Relaxed crystal structures

Na2MoO4 (R-3), relaxed in r2SCAN:
{"group": "R-3", "cell": {"a": 15.685, "c": 10.659}, "sites": [["Na", "18f", 0.0327, 0.2115, 0.0874], ["Na", "18f", 0.0264, 0.2207, 0.4189], ["Mo", "18f", 0.22, 0.1939, 0.2503], ["O", "18f", 0.1177, 0.2124, 0.2611], ["O", "18f", 0.3257, 0.3115, 0.24], ["O", "18f", 0.2252, 0.1315, 0.3864], ["O", "18f", 0.2068, 0.1249, 0.113]]}

Na2Mo2O7 (C2/m), relaxed in PBEsol:
{"group": "C2/m", "cell": {"a": 6.704, "b": 9.523, "c": 5.506, "beta": 102.01}, "sites": [["Na", "4h", 0, 0.3136, 0.5], ["Mo", "4i", 0.2496, 0, 0.8986], ["O", "2a", 0, 0, 0], ["O", "4i", 0.427, 0, 0.1935], ["O", "8j", 0.2313, 0.1526, 0.722]]}

K2Mo2O7 (C2/m), relaxed in r2SCAN:
{"group": "C2/m", "cell": {"a": 7.951, "b": 10.367, "c": 5.497, "beta": 101.39}, "sites": [["K", "4h", 0, 0.3056, 0.5], ["Mo", "4i", 0.2188, 0, 0.9159], ["O", "2a", 0, 0, 0], ["O", "4i", 0.374, 0, 0.1866], ["O", "8j", 0.2383, 0.137, 0.7417]]}

K2Mo2O7 (P-1), relaxed in PBEsol:
{"group": "P-1", "cell": {"a": 6.965, "b": 7.23, "c": 7.553, "alpha": 82.12, "beta": 67.63, "gamma": 85.12}, "sites": [["K", "2i", 0.1963, 0.34, 0.3455], ["K", "2i", 0.2592, 0.88, 0.0639], ["Mo", "2i", 0.2493, 0.4141, 0.8116], ["Mo", "2i", 0.3285, 0.8503, 0.5549], ["O", "2i", 0.017, 0.5867, 0.1443], ["O", "2i", 0.1183, 0.9625, 0.7165], ["O", "2i", 0.2131, 0.71, 0.4551], ["O", "2i", 0.3204, 0.2697, 0.9838], ["O", "2i", 0.3526, 0.6494, 0.7666], ["O", "2i", 0.3772, 0.3142, 0.5956], ["O", "2i", 0.443, 0.0337, 0.3589]]}

Na2MoO4 (Pnma), relaxed in r2SCAN:
{"group": "Pbnm", "cell": {"a": 5.374, "b": 11.568, "c": 6.86}, "sites": [["Na", "4a", 0, 0, 0], ["Na", "4c", 0.993, 0.277, 0.25], ["Mo", "4c", 0.4351, 0.096, 0.25], ["O", "4c", 0.767, 0.0922, 0.25], ["O", "4c", 0.1967, 0.4556, 0.25], ["O", "8d", 0.3078, 0.1652, 0.0438]]}

Na2Mo2O7 (C2/m), relaxed in r2SCAN:
{"group": "C2/m", "cell": {"a": 7.299, "b": 9.093, "c": 5.338, "beta": 102.35}, "sites": [["Na", "4h", 0, 0.3088, 0.5], ["Mo", "4i", 0.2349, 0, 0.9134], ["O", "2a", 0, 0, 0], ["O", "4i", 0.4035, 0, 0.2008], ["O", "8j", 0.2437, 0.1573, 0.7315]]}

Rb2MoO4 (Pnma), relaxed in PBEsol:
{"group": "Pnma", "cell": {"a": 8.129, "b": 6.414, "c": 10.971}, "sites": [["Rb", "4c", 0.6713, 0.25, 0.431], ["Rb", "4c", 1.0104, 0.25, 0.7102], ["Mo", "4c", 0.2148, 0.25, 0.4122], ["O", "4c", 0.0027, 0.25, 0.445], ["O", "4c", 0.3297, 0.25, 0.5503], ["O", "8d", 0.266, 0.0247, 0.3268]]}

Na2MoO4 (P-1), relaxed in r2SCAN:
{"group": "P-1", "cell": {"a": 9.209, "b": 9.632, "c": 9.704, "alpha": 109.91, "beta": 108.51, "gamma": 101.88}, "sites": [["Na", "2i", 0.0472, 0.3859, 0.322], ["Na", "2i", 0.1012, 0.2296, 0.9532], ["Na", "2i", 0.2706, 0.0684, 0.3823], ["Na", "2i", 0.3271, 0.5377, 0.869], ["Na", "2i", 0.3421, 0.1414, 0.781], ["Na", "2i", 0.358, 0.7415, 0.6484], ["Mo", "2i", 0.002, 0.2143, 0.5446], ["Mo", "2i", 0.2871, 0.9289, 0.0151], ["Mo", "2i", 0.4302, 0.5628, 0.2878], ["O", "2i", 0.0838, 0.6396, 0.4631], ["O", "2i", 0.0972, 0.2, 0.412], ["O", "2i", 0.1456, 0.2791, 0.7482], ["O", "2i", 0.1597, 0.9002, 0.1134], ["O", "2i", 0.1614, 0.9624, 0.5236], ["O", "2i", 0.2265, 0.4332, 0.2091], ["O", "2i", 0.2379, 0.7444, 0.8503], ["O", "2i", 0.2516, 0.0731, 0.9495], ["O", "2i", 0.4318, 0.5369, 0.6761], ["O", "2i", 0.458, 0.6204, 0.1393], ["O", "2i", 0.4789, 0.7326, 0.465], ["O", "2i", 0.4909, 0.0004, 0.1615]]}
